Relaxed surfaces of Gd2TiO5 (Pnma)

Miller indices refer to the conventional cell with roughly a = 10.5 Å, b = 3.7 Å, c = 11.3 Å. A slab's termination, or an adsorbate's site, needn't be the most stable one. Unless it was free, the lattice is the bulk crystal's, which may come from another functional.

A (210) slab (24 Gd, 60 O and 12 Ti atoms), relaxed in r2SCAN:
96
Lattice="11.337 0 0 0 12.8818 0 0 0 23.185" pbc="T T F"
O 2.932 1.658 7.614
O 2.737 8.1 7.614
O 7.016 1.598 7.733
O 9.99 8.039 7.734
O 11.006 1.406 7.826
O 6 7.846 7.827
O 7.518 4.718 7.903
O 9.489 11.16 7.903
O 1.176 4.879 8.078
O 4.492 11.32 8.078
Ti 1.381 1.076 8.39
Ti 4.287 7.517 8.39
Gd 8.809 0.393 8.52
Gd 5.045 0.607 8.496
Gd 8.196 6.835 8.52
Gd 0.623 7.048 8.496
Gd 3.09 3.824 8.585
Gd 2.579 10.265 8.585
Ti 7.075 3.225 8.72
Ti 9.931 9.666 8.72
Gd 10.757 3.64 8.792
Gd 6.249 10.08 8.792
O 5.183 2.933 9.078
O 0.486 9.374 9.079
O 3.903 5.972 9.232
O 1.765 12.413 9.233
O 8.788 2.579 9.345
O 8.217 9.021 9.345
O 10.129 5.812 9.42
O 6.877 12.253 9.42
O 1.376 2.473 9.605
O 4.293 8.914 9.605
O 9.546 0.389 10.742
O 4.489 0.643 10.743
O 7.013 3.791 10.72
O 7.459 6.83 10.742
O 1.179 7.084 10.744
O 9.993 10.232 10.721
O 3.064 3.864 10.832
O 2.604 10.305 10.832
O 10.899 3.517 11.056
O 6.107 9.958 11.056
Gd 5.042 2.79 11.487
Ti 1.394 3.209 11.467
Gd 3.14 6.083 11.525
Gd 0.626 9.231 11.488
Ti 4.274 9.65 11.467
Gd 2.528 12.524 11.525
Gd 8.808 2.534 11.66
Ti 7.063 5.408 11.718
Gd 10.711 5.827 11.698
Gd 8.197 8.975 11.66
Ti 9.943 11.849 11.718
Gd 6.295 12.268 11.697
O 5.23 5.1 12.129
O 0.438 11.541 12.129
O 6.848 1.533 12.441
O 1.791 1.787 12.443
O 8.732 4.753 12.353
O 10.158 7.974 12.442
O 3.877 8.228 12.443
O 8.273 11.193 12.353
O 1.344 4.826 12.465
O 4.325 11.266 12.464
O 7.044 6.144 13.58
O 9.961 12.585 13.58
O 4.461 2.804 13.765
O 3.12 6.038 13.84
O 1.208 9.246 13.765
O 2.549 12.478 13.84
O 9.571 2.645 13.953
O 7.433 9.086 13.953
O 10.851 5.684 14.107
O 6.155 12.125 14.106
Gd 5.088 4.977 14.393
Gd 0.58 11.418 14.393
Ti 1.407 5.392 14.465
Ti 4.262 11.833 14.465
Gd 8.758 4.793 14.6
Gd 8.247 11.233 14.6
Gd 6.291 1.569 14.689
Gd 2.527 1.782 14.665
Gd 10.714 8.01 14.689
Gd 3.141 8.224 14.665
Ti 9.956 1.099 14.795
Ti 7.05 7.54 14.795
O 6.845 3.738 15.107
O 10.161 10.178 15.107
O 1.85 3.898 15.282
O 3.821 10.339 15.282
O 0.332 0.771 15.358
O 5.337 7.211 15.359
O 4.321 0.578 15.451
O 1.347 7.019 15.452
O 8.405 0.517 15.571
O 8.601 6.959 15.571

A (210) slab with OH added as an adsorbate (24 Gd, 1 H, 61 O and 12 Ti atoms, net moment 1 μB), relaxed in r2SCAN with the first 48 atoms held:
98
Lattice="11.337 0 0 0 12.8818 0 0 0 23.185" pbc="T T F"
O 2.932 1.658 6.364
O 2.737 8.1 6.364
O 7.016 1.598 6.483
O 9.99 8.039 6.484
O 11.006 1.406 6.576
O 6 7.846 6.577
O 7.518 4.718 6.653
O 9.489 11.16 6.653
O 1.176 4.879 6.828
O 4.492 11.32 6.828
Ti 1.381 1.076 7.14
Ti 4.287 7.517 7.14
Gd 5.045 0.607 7.246
Gd 0.623 7.048 7.246
Gd 8.809 0.393 7.27
Gd 3.09 3.824 7.335
Gd 8.196 6.835 7.27
Gd 2.579 10.265 7.335
Ti 7.075 3.225 7.47
Gd 10.757 3.64 7.542
Ti 9.931 9.666 7.47
Gd 6.249 10.08 7.542
O 5.183 2.933 7.828
O 0.486 9.374 7.829
O 3.903 5.972 7.982
O 1.765 12.413 7.983
O 8.788 2.579 8.095
O 8.217 9.021 8.095
O 10.129 5.812 8.17
O 6.877 12.253 8.17
O 1.376 2.473 8.355
O 4.293 8.914 8.355
O 9.546 0.389 9.492
O 4.489 0.643 9.493
O 7.013 3.791 9.47
O 7.459 6.83 9.492
O 1.179 7.084 9.494
O 9.993 10.232 9.471
O 3.064 3.864 9.582
O 2.604 10.305 9.582
O 10.899 3.517 9.806
O 6.107 9.958 9.806
Gd 5.042 2.79 10.237
Ti 1.394 3.209 10.217
Gd 0.626 9.231 10.238
Ti 4.274 9.65 10.217
Gd 3.14 6.083 10.275
Gd 2.528 12.524 10.275
Gd 8.794 2.54 10.41
Gd 10.708 5.822 10.437
Gd 8.217 8.959 10.377
Ti 7.061 5.443 10.529
Ti 9.919 11.848 10.491
Gd 6.318 12.256 10.454
O 5.215 5.094 10.881
O 0.439 11.538 10.877
O 8.744 4.753 11.101
O 8.269 11.185 11.137
O 6.838 1.527 11.2
O 1.788 1.789 11.198
O 1.343 4.821 11.221
O 10.194 7.959 11.184
O 3.845 8.234 11.191
O 4.321 11.267 11.224
O 9.974 12.58 12.332
O 7.036 6.128 12.379
O 4.457 2.79 12.526
O 7.395 8.98 12.463
O 1.208 9.261 12.53
O 3.12 6.028 12.598
O 2.542 12.488 12.593
O 9.485 2.606 12.728
O 10.854 5.68 12.854
O 6.146 12.101 12.865
Gd 0.567 11.452 13.126
Gd 5.143 5.05 13.154
Ti 1.412 5.384 13.209
Ti 4.25 11.825 13.203
Gd 8.707 4.831 13.347
Gd 6.339 1.57 13.443
Gd 2.499 1.796 13.412
Gd 10.678 7.963 13.423
Gd 3.152 8.215 13.418
Gd 8.116 11.071 13.467
Ti 9.907 1.06 13.556
Ti 7.059 7.774 13.729
O 10.162 10.13 13.79
O 6.83 3.728 13.905
O 1.814 3.889 14.04
O 3.79 10.353 14.034
O 0.31 0.768 14.114
O 5.309 7.23 14.076
O 4.325 0.602 14.18
O 1.34 7.018 14.192
O 8.366 0.444 14.333
O 8.669 6.984 14.258
O 7.205 9.412 14.915
H 6.951 9.388 15.839

A (210) slab with OH added as an adsorbate (24 Gd, 1 H, 61 O and 12 Ti atoms, net moment 1 μB), relaxed in r2SCAN with the first 48 atoms held:
98
Lattice="11.337 0 0 0 12.8818 0 0 0 23.185" pbc="T T F"
O 2.932 1.658 6.364
O 2.737 8.1 6.364
O 7.016 1.598 6.483
O 9.99 8.039 6.484
O 11.006 1.406 6.576
O 6 7.846 6.577
O 7.518 4.718 6.653
O 9.489 11.16 6.653
O 1.176 4.879 6.828
O 4.492 11.32 6.828
Ti 1.381 1.076 7.14
Ti 4.287 7.517 7.14
Gd 5.045 0.607 7.246
Gd 0.623 7.048 7.246
Gd 8.809 0.393 7.27
Gd 3.09 3.824 7.335
Gd 8.196 6.835 7.27
Gd 2.579 10.265 7.335
Ti 7.075 3.225 7.47
Gd 10.757 3.64 7.542
Ti 9.931 9.666 7.47
Gd 6.249 10.08 7.542
O 5.183 2.933 7.828
O 0.486 9.374 7.829
O 3.903 5.972 7.982
O 1.765 12.413 7.983
O 8.788 2.579 8.095
O 8.217 9.021 8.095
O 10.129 5.812 8.17
O 6.877 12.253 8.17
O 1.376 2.473 8.355
O 4.293 8.914 8.355
O 9.546 0.389 9.492
O 4.489 0.643 9.493
O 7.013 3.791 9.47
O 7.459 6.83 9.492
O 1.179 7.084 9.494
O 9.993 10.232 9.471
O 3.064 3.864 9.582
O 2.604 10.305 9.582
O 10.899 3.517 9.806
O 6.107 9.958 9.806
Gd 5.042 2.79 10.237
Ti 1.394 3.209 10.217
Gd 0.626 9.231 10.238
Ti 4.274 9.65 10.217
Gd 3.14 6.083 10.275
Gd 2.528 12.524 10.275
Gd 8.814 2.534 10.407
Gd 10.708 5.831 10.442
Gd 8.196 8.977 10.41
Gd 6.311 12.271 10.422
Ti 7.059 5.41 10.467
Ti 9.964 11.85 10.477
O 5.222 5.101 10.88
O 0.45 11.54 10.899
O 8.727 4.754 11.102
O 8.279 11.195 11.102
O 6.853 1.544 11.188
O 1.797 1.785 11.198
O 1.347 4.821 11.213
O 10.134 7.959 11.187
O 3.876 8.245 11.209
O 4.342 11.28 11.213
O 7.034 6.152 12.326
O 9.958 12.587 12.334
O 1.189 9.175 12.449
O 4.47 2.8 12.522
O 3.1 6.059 12.604
O 2.597 12.457 12.609
O 9.552 2.638 12.71
O 7.414 9.1 12.71
O 10.842 5.669 12.845
O 6.163 12.169 12.828
Gd 5.076 5.001 13.144
Ti 1.396 5.382 13.215
Gd 0.624 11.356 13.225
Ti 4.33 11.894 13.195
Gd 8.754 4.802 13.344
Gd 8.268 11.232 13.343
Gd 6.333 1.615 13.428
Gd 2.517 1.784 13.41
Gd 10.697 7.991 13.435
Ti 9.97 1.091 13.544
Ti 7.036 7.547 13.546
Gd 3.055 8.243 13.46
O 10.147 10.162 13.837
O 6.838 3.759 13.868
O 1.849 3.883 14.026
O 0.355 0.775 14.102
O 5.338 7.196 14.126
O 4.165 10.275 14.055
O 4.357 0.576 14.208
O 1.306 6.983 14.222
O 8.419 0.512 14.33
O 8.594 6.962 14.313
O 2.095 10.214 14.807
H 2.524 10.531 15.61

A (210) slab with OH added as an adsorbate (24 Gd, 1 H, 61 O and 12 Ti atoms, net moment 1 μB), relaxed in r2SCAN with the first 48 atoms held:
98
Lattice="11.337 0 0 0 12.8818 0 0 0 23.185" pbc="T T F"
O 2.932 1.658 6.364
O 2.737 8.1 6.364
O 7.016 1.598 6.483
O 9.99 8.039 6.484
O 11.006 1.406 6.576
O 6 7.846 6.577
O 7.518 4.718 6.653
O 9.489 11.16 6.653
O 1.176 4.879 6.828
O 4.492 11.32 6.828
Ti 1.381 1.076 7.14
Ti 4.287 7.517 7.14
Gd 5.045 0.607 7.246
Gd 0.623 7.048 7.246
Gd 8.809 0.393 7.27
Gd 3.09 3.824 7.335
Gd 8.196 6.835 7.27
Gd 2.579 10.265 7.335
Ti 7.075 3.225 7.47
Gd 10.757 3.64 7.542
Ti 9.931 9.666 7.47
Gd 6.249 10.08 7.542
O 5.183 2.933 7.828
O 0.486 9.374 7.829
O 3.903 5.972 7.982
O 1.765 12.413 7.983
O 8.788 2.579 8.095
O 8.217 9.021 8.095
O 10.129 5.812 8.17
O 6.877 12.253 8.17
O 1.376 2.473 8.355
O 4.293 8.914 8.355
O 9.546 0.389 9.492
O 4.489 0.643 9.493
O 7.013 3.791 9.47
O 7.459 6.83 9.492
O 1.179 7.084 9.494
O 9.993 10.232 9.471
O 3.064 3.864 9.582
O 2.604 10.305 9.582
O 10.899 3.517 9.806
O 6.107 9.958 9.806
Gd 5.042 2.79 10.237
Ti 1.394 3.209 10.217
Gd 0.626 9.231 10.238
Ti 4.274 9.65 10.217
Gd 3.14 6.083 10.275
Gd 2.528 12.524 10.275
Gd 8.813 2.535 10.408
Gd 8.207 8.97 10.416
Gd 6.291 12.276 10.419
Ti 7.067 5.408 10.468
Gd 10.712 5.842 10.453
Ti 9.957 11.848 10.474
O 5.237 5.101 10.878
O 0.44 11.537 10.892
O 8.739 4.752 11.106
O 8.263 11.201 11.088
O 6.847 1.536 11.188
O 1.801 1.786 11.193
O 1.346 4.823 11.215
O 10.156 7.972 11.207
O 3.89 8.229 11.196
O 4.324 11.278 11.212
O 7.056 6.154 12.328
O 9.954 12.552 12.351
O 4.467 2.809 12.517
O 1.221 9.201 12.468
O 3.137 6.029 12.58
O 2.533 12.462 12.6
O 9.581 2.63 12.702
O 7.403 9.108 12.703
O 6.149 12.149 12.837
O 10.872 5.686 12.875
Gd 5.102 4.993 13.141
Ti 1.433 5.365 13.211
Gd 0.626 11.385 13.212
Ti 4.253 11.834 13.201
Gd 8.771 4.801 13.348
Gd 8.142 11.28 13.306
Gd 6.285 1.596 13.432
Gd 2.527 1.778 13.415
Gd 3.136 8.223 13.427
Ti 9.955 1.08 13.543
Ti 7.062 7.55 13.546
Gd 10.803 7.977 13.51
O 10.014 10.15 13.812
O 6.857 3.747 13.857
O 1.868 3.873 14.037
O 3.853 10.337 14.015
O 0.328 0.749 14.121
O 5.355 7.209 14.114
O 4.321 0.577 14.192
O 1.402 6.957 14.219
O 8.389 0.521 14.317
O 8.615 6.968 14.321
O 0.443 9.797 15.04
H 11.322 10.041 15.853

A (210) slab (24 Gd, 60 O and 12 Ti atoms), relaxed in HSE06+D4 with the first 48 atoms held:
96
Lattice="11.337 0 0 0 12.8818 0 0 0 23.185" pbc="T T F"
O 2.932 1.658 6.364
O 2.737 8.1 6.364
O 7.016 1.598 6.483
O 9.99 8.039 6.484
O 11.006 1.406 6.576
O 6 7.846 6.577
O 7.518 4.718 6.653
O 9.489 11.16 6.653
O 1.176 4.879 6.828
O 4.492 11.32 6.828
Ti 1.381 1.076 7.14
Ti 4.287 7.517 7.14
Gd 5.045 0.607 7.246
Gd 0.623 7.048 7.246
Gd 8.809 0.393 7.27
Gd 3.09 3.824 7.335
Gd 8.196 6.835 7.27
Gd 2.579 10.265 7.335
Ti 7.075 3.225 7.47
Gd 10.757 3.64 7.542
Ti 9.931 9.666 7.47
Gd 6.249 10.08 7.542
O 5.183 2.933 7.828
O 0.486 9.374 7.829
O 3.903 5.972 7.982
O 1.765 12.413 7.983
O 8.788 2.579 8.095
O 8.217 9.021 8.095
O 10.129 5.812 8.17
O 6.877 12.253 8.17
O 1.376 2.473 8.355
O 4.293 8.914 8.355
O 9.546 0.389 9.492
O 4.489 0.643 9.493
O 7.013 3.791 9.47
O 7.459 6.83 9.492
O 1.179 7.084 9.494
O 9.993 10.232 9.471
O 3.064 3.864 9.582
O 2.604 10.305 9.582
O 10.899 3.517 9.806
O 6.107 9.958 9.806
Gd 5.042 2.79 10.237
Ti 1.394 3.209 10.217
Gd 0.626 9.231 10.238
Ti 4.274 9.65 10.217
Gd 3.14 6.083 10.275
Gd 2.528 12.524 10.275
Gd 8.804 2.54 10.396
Gd 10.713 5.827 10.432
Gd 8.201 8.981 10.396
Gd 6.292 12.268 10.432
Ti 7.065 5.411 10.452
Ti 9.94 11.852 10.452
O 5.24 5.102 10.859
O 0.428 11.543 10.859
O 8.729 4.758 11.077
O 8.276 11.199 11.077
O 6.843 1.53 11.172
O 1.79 1.794 11.176
O 1.345 4.822 11.199
O 10.162 7.971 11.172
O 3.878 8.235 11.176
O 4.324 11.263 11.198
O 7.048 6.144 12.296
O 9.958 12.585 12.296
O 4.459 2.808 12.495
O 1.21 9.249 12.495
O 3.12 6.034 12.57
O 2.548 12.475 12.57
O 9.572 2.638 12.674
O 7.433 9.079 12.674
O 10.856 5.682 12.83
O 6.15 12.124 12.829
Gd 5.099 4.98 13.11
Gd 0.569 11.422 13.11
Ti 1.404 5.388 13.181
Ti 4.265 11.829 13.181
Gd 8.761 4.791 13.311
Gd 8.244 11.232 13.311
Gd 6.288 1.568 13.404
Gd 2.532 1.779 13.384
Gd 10.717 8.009 13.405
Gd 3.136 8.22 13.384
Ti 9.951 1.097 13.503
Ti 7.054 7.538 13.502
O 6.85 3.735 13.805
O 10.156 10.176 13.805
O 1.832 3.902 13.982
O 3.839 10.342 13.982
O 0.313 0.768 14.065
O 5.356 7.208 14.066
O 4.321 0.574 14.156
O 1.347 7.015 14.156
O 8.415 0.515 14.274
O 8.591 6.957 14.274

A (210) slab with OH added as an adsorbate (24 Gd, 1 H, 61 O and 12 Ti atoms, net moment 1 μB), relaxed in HSE06+D4 with the first 48 atoms held:
98
Lattice="11.337 0 0 0 12.8818 0 0 0 23.185" pbc="T T F"
O 2.932 1.658 6.364
O 2.737 8.1 6.364
O 7.016 1.598 6.483
O 9.99 8.039 6.484
O 11.006 1.406 6.576
O 6 7.846 6.577
O 7.518 4.718 6.653
O 9.489 11.16 6.653
O 1.176 4.879 6.828
O 4.492 11.32 6.828
Ti 1.381 1.076 7.14
Ti 4.287 7.517 7.14
Gd 5.045 0.607 7.246
Gd 0.623 7.048 7.246
Gd 8.809 0.393 7.27
Gd 3.09 3.824 7.335
Gd 8.196 6.835 7.27
Gd 2.579 10.265 7.335
Ti 7.075 3.225 7.47
Gd 10.757 3.64 7.542
Ti 9.931 9.666 7.47
Gd 6.249 10.08 7.542
O 5.183 2.933 7.828
O 0.486 9.374 7.829
O 3.903 5.972 7.982
O 1.765 12.413 7.983
O 8.788 2.579 8.095
O 8.217 9.021 8.095
O 10.129 5.812 8.17
O 6.877 12.253 8.17
O 1.376 2.473 8.355
O 4.293 8.914 8.355
O 9.546 0.389 9.492
O 4.489 0.643 9.493
O 7.013 3.791 9.47
O 7.459 6.83 9.492
O 1.179 7.084 9.494
O 9.993 10.232 9.471
O 3.064 3.864 9.582
O 2.604 10.305 9.582
O 10.899 3.517 9.806
O 6.107 9.958 9.806
Gd 5.042 2.79 10.237
Ti 1.394 3.209 10.217
Gd 0.626 9.231 10.238
Ti 4.274 9.65 10.217
Gd 3.14 6.083 10.275
Gd 2.528 12.524 10.275
Gd 8.808 2.54 10.393
Gd 10.716 5.841 10.435
Gd 8.211 8.976 10.401
Gd 6.285 12.276 10.402
Ti 7.07 5.411 10.451
Ti 9.953 11.852 10.458
O 5.247 5.104 10.858
O 0.429 11.539 10.871
O 8.736 4.757 11.079
O 8.264 11.207 11.06
O 6.842 1.534 11.168
O 1.8 1.794 11.177
O 1.348 4.819 11.199
O 10.162 7.967 11.187
O 3.891 8.236 11.179
O 4.321 11.274 11.195
O 7.06 6.153 12.293
O 9.948 12.553 12.316
O 1.227 9.203 12.449
O 4.464 2.812 12.496
O 3.139 6.023 12.559
O 2.531 12.458 12.579
O 9.582 2.621 12.673
O 7.403 9.1 12.675
O 10.88 5.679 12.848
O 6.137 12.15 12.808
Gd 5.114 4.997 13.106
Ti 1.432 5.359 13.177
Gd 0.616 11.39 13.173
Ti 4.252 11.83 13.168
Gd 8.773 4.796 13.307
Gd 8.132 11.287 13.264
Gd 6.277 1.596 13.395
Gd 2.531 1.776 13.382
Gd 3.136 8.222 13.39
Ti 9.95 1.076 13.502
Ti 7.069 7.546 13.503
Gd 10.809 7.968 13.467
O 10.012 10.132 13.735
O 6.86 3.744 13.804
O 1.854 3.874 13.989
O 3.866 10.339 13.967
O 4.318 0.574 14.145
O 0.307 0.746 14.078
O 5.376 7.205 14.072
O 1.404 6.955 14.168
O 8.395 0.516 14.271
O 8.608 6.962 14.273
O 0.369 9.831 15.006
H 11.231 10.071 15.806

A (210) slab (32 Gd, 80 O and 16 Ti atoms), relaxed in r2SCAN:
128
Lattice="11.3362 0 0 0 12.8847 0 0 0 26.2283" pbc="T T F"
O 2.936 1.658 7.596
O 2.734 8.101 7.595
O 11.001 1.395 7.81
O 7.012 1.596 7.753
O 6.004 7.837 7.812
O 9.992 8.039 7.754
O 7.512 4.722 7.899
O 9.494 11.165 7.899
O 1.176 4.888 8.063
O 4.492 11.33 8.063
Ti 1.38 1.071 8.361
Ti 4.288 7.513 8.362
Gd 5.044 0.609 8.504
Gd 0.624 7.052 8.505
Gd 8.811 0.386 8.554
Gd 3.089 3.823 8.568
Gd 8.192 6.829 8.555
Gd 2.579 10.265 8.568
Ti 7.071 3.235 8.726
Ti 9.933 9.678 8.727
Gd 10.753 3.647 8.759
Gd 6.251 10.089 8.759
O 5.179 2.933 9.09
O 0.489 9.374 9.091
O 3.898 5.973 9.215
O 1.769 12.416 9.215
O 8.791 2.584 9.329
O 8.213 9.026 9.329
O 10.123 5.812 9.415
O 6.882 12.254 9.415
O 1.367 2.481 9.561
O 4.301 8.923 9.561
O 7.015 3.832 10.723
O 9.99 10.274 10.723
O 9.531 0.393 10.815
O 4.492 0.625 10.758
O 3.056 3.852 10.815
O 7.473 6.836 10.815
O 1.176 7.067 10.759
O 2.612 10.295 10.815
O 10.892 3.537 11.016
O 6.112 9.979 11.016
Ti 1.377 3.185 11.418
Ti 4.291 9.628 11.419
Gd 5.062 2.807 11.486
Gd 3.16 6.059 11.508
Gd 0.606 9.249 11.486
Gd 2.507 12.502 11.508
Gd 8.786 2.562 11.618
Gd 8.219 9.004 11.619
Gd 10.682 5.835 11.688
Gd 6.322 12.277 11.688
Ti 7.054 5.423 11.813
Ti 9.951 11.865 11.813
O 5.215 5.095 12.147
O 0.453 11.537 12.147
O 6.849 1.556 12.414
O 1.747 1.751 12.373
O 8.732 4.751 12.401
O 10.155 7.998 12.415
O 3.921 8.194 12.373
O 8.273 11.193 12.401
O 1.34 4.76 12.494
O 4.328 11.203 12.494
O 7.008 6.034 13.734
O 9.996 12.476 13.734
O 4.487 2.796 13.813
O 3.064 6.043 13.827
O 1.181 9.238 13.814
O 2.605 12.485 13.827
O 9.589 2.6 13.855
O 7.415 9.042 13.855
O 10.883 5.699 14.082
O 6.121 12.141 14.081
Ti 1.386 5.371 14.415
Ti 4.283 11.813 14.415
Gd 5.014 4.959 14.54
Gd 0.654 11.401 14.54
Gd 2.55 1.789 14.609
Gd 3.118 8.232 14.61
Gd 6.274 1.544 14.742
Gd 8.828 4.734 14.72
Gd 10.73 7.986 14.743
Gd 8.175 11.177 14.721
Ti 9.959 1.166 14.81
Ti 7.045 7.608 14.81
O 0.444 0.815 15.212
O 5.224 7.257 15.213
O 8.28 0.499 15.413
O 1.805 3.958 15.413
O 8.724 6.941 15.413
O 3.863 10.4 15.414
O 4.322 0.519 15.505
O 6.844 3.726 15.469
O 1.347 6.961 15.506
O 10.16 10.168 15.47
O 9.969 1.871 16.667
O 7.035 8.313 16.668
O 4.454 4.982 16.813
O 1.213 11.424 16.813
O 2.545 1.767 16.899
O 3.123 8.21 16.899
O 9.567 4.82 17.013
O 7.437 11.263 17.014
O 6.157 1.419 17.137
O 10.847 7.861 17.138
Gd 0.583 0.705 17.469
Ti 4.265 1.116 17.501
Gd 5.085 7.147 17.47
Ti 1.403 7.558 17.502
Gd 8.247 0.528 17.66
Gd 6.292 3.742 17.723
Gd 2.524 3.965 17.674
Gd 8.757 6.971 17.66
Gd 10.712 10.185 17.724
Gd 3.143 10.408 17.674
Ti 9.956 3.28 17.866
Ti 7.048 9.723 17.867
O 6.844 5.906 18.165
O 10.16 12.349 18.165
O 1.844 6.072 18.329
O 3.825 12.514 18.329
O 0.336 2.957 18.416
O 5.333 9.398 18.418
O 4.324 2.755 18.475
O 1.344 9.197 18.475
O 8.402 2.692 18.633
O 8.604 9.135 18.633

A (101) slab (16 Gd, 40 O and 8 Ti atoms), relaxed in r2SCAN with the first 30 atoms held:
64
Lattice="3.7439 0 0 0 15.4421 0 0 0 30.9285" pbc="T T F"
Gd 0.936 13.324 12.236
O 0.936 10.963 12.368
O 2.808 3.339 12.473
O 0.936 7.032 12.747
Gd 2.808 1.054 12.894
Gd 0.936 4.667 13.102
Ti 2.808 7.466 13.171
O 2.808 14.184 13.429
O 2.808 5.79 14.052
O 2.808 8.926 14.175
O 0.936 1.379 14.363
Gd 0.936 10.365 14.614
O 0.936 12.787 14.566
Ti 2.808 13.176 15.032
O 0.936 4.099 15.388
O 2.808 11.343 15.541
Ti 0.936 2.266 15.897
Gd 2.808 5.077 16.315
O 2.808 2.655 16.363
O 2.808 14.063 16.566
O 0.936 6.516 16.753
O 0.936 9.653 16.877
O 0.936 1.258 17.5
Ti 0.936 7.976 17.757
Gd 2.808 10.775 17.827
Gd 0.936 14.389 18.034
O 2.808 8.41 18.181
O 0.936 12.103 18.455
O 2.808 4.479 18.56
Gd 2.808 2.118 18.693
O 2.808 10.314 7.506
Ti 0.936 10.584 7.964
O 0.936 12.365 8.141
Gd 2.808 13.64 8.818
O 0.936 14.972 8.893
O 0.936 2.662 9.293
O 2.808 6.1 9.332
O 0.936 9.95 9.636
Ti 0.936 1.004 10.02
Gd 2.808 3.892 10.084
Gd 0.936 6.953 10.214
O 2.808 1.202 10.436
O 2.808 12.789 10.791
O 0.936 4.902 10.937
Gd 2.808 10.349 11.113
O 2.808 8.182 11.354
O 0.936 0.18 11.824
O 2.808 15.262 19.104
O 0.936 7.261 19.574
Gd 0.936 5.093 19.816
O 2.808 10.54 19.991
O 0.936 2.654 20.138
O 0.936 14.24 20.492
Gd 2.808 8.489 20.714
Gd 0.936 11.55 20.844
Ti 2.808 14.439 20.908
O 2.808 5.492 21.292
O 0.936 9.342 21.597
O 2.808 12.78 21.636
O 2.808 0.47 22.036
Gd 0.936 1.802 22.11
O 2.808 3.077 22.788
Ti 2.808 4.858 22.964
O 0.936 5.128 23.423

A (103) slab (24 Gd, 60 O and 12 Ti atoms), relaxed in r2SCAN with the first 32 atoms held:
96
Lattice="3.7439 0 0 0 33.4374 0 0 0 25.5458" pbc="T T F"
O 0.936 8.382 11.245
O 0.936 19.084 11.36
O 0.936 30.667 11.42
O 0.936 21.986 11.633
O 2.808 5.402 11.681
Gd 2.808 20.517 11.687
Ti 2.808 31.227 11.655
Gd 2.808 9.617 11.784
O 0.936 2.054 12.223
O 0.936 24.721 12.456
O 0.936 13.468 12.595
Ti 2.808 25.302 12.632
Gd 0.936 28.539 12.578
O 2.808 32.72 12.608
Gd 0.936 6.498 12.66
O 0.936 16.242 12.695
Gd 2.808 3.366 12.886
O 0.936 10.582 12.938
Ti 0.936 18 12.914
O 2.808 27.06 12.851
Gd 2.808 14.763 12.968
O 2.808 29.834 12.951
O 2.808 18.582 13.09
O 2.808 7.811 13.323
Gd 0.936 0.248 13.762
O 0.936 4.463 13.864
Ti 0.936 12.075 13.891
O 2.808 21.316 13.913
Gd 0.936 22.785 13.859
O 2.808 12.635 14.126
O 2.808 24.218 14.186
O 2.808 1.483 14.301
O 0.936 20.698 7.597
O 0.936 31.944 7.69
O 0.936 9.329 7.841
Ti 2.808 21.161 8.071
Gd 2.808 10.681 8.207
O 0.936 12.071 8.281
O 0.936 15.365 8.298
Gd 2.808 32.957 8.326
O 2.808 28.916 8.379
Ti 2.808 15.457 8.82
O 0.936 25.672 8.787
O 2.808 22.646 8.915
Gd 0.936 30.005 8.996
O 0.936 3.743 9.101
O 0.936 6.437 9.056
O 2.808 17.228 9.235
O 0.936 0.804 9.29
Ti 0.936 8.197 9.316
Gd 0.936 18.541 9.251
Gd 2.808 26.943 9.318
O 2.808 19.912 9.383
Gd 2.808 4.928 9.511
O 2.808 8.791 9.556
O 2.808 31.421 9.798
Gd 0.936 23.961 10.074
Ti 0.936 2.271 10.281
Gd 0.936 12.805 10.293
O 2.808 14.477 10.276
O 2.808 11.504 10.413
O 0.936 27.984 10.491
O 2.808 2.808 10.579
O 2.808 24.967 10.791
O 0.936 18.336 14.754
O 0.936 7.057 14.967
O 2.808 15.319 15.056
O 0.936 31.798 15.133
Ti 2.808 7.594 15.265
O 0.936 28.826 15.272
Gd 2.808 30.498 15.253
Gd 2.808 19.342 15.472
O 0.936 11.883 15.749
O 0.936 1.073 15.99
Gd 0.936 4.938 16.035
Ti 2.808 1.668 16.23
Gd 0.936 16.359 16.228
O 0.936 23.39 16.164
O 2.808 9.061 16.255
Gd 2.808 24.761 16.295
O 0.936 26.074 16.312
O 2.808 6.122 16.445
O 2.808 3.428 16.489
Gd 2.808 13.298 16.55
O 0.936 20.657 16.632
Ti 0.936 27.845 16.729
O 2.808 17.632 16.759
Gd 0.936 10.346 17.22
O 0.936 14.388 17.167
O 2.808 27.936 17.251
O 2.808 31.231 17.265
Gd 0.936 32.622 17.338
Ti 0.936 22.141 17.476
O 2.808 0.536 17.704
O 2.808 11.359 17.856
O 2.808 22.605 17.949
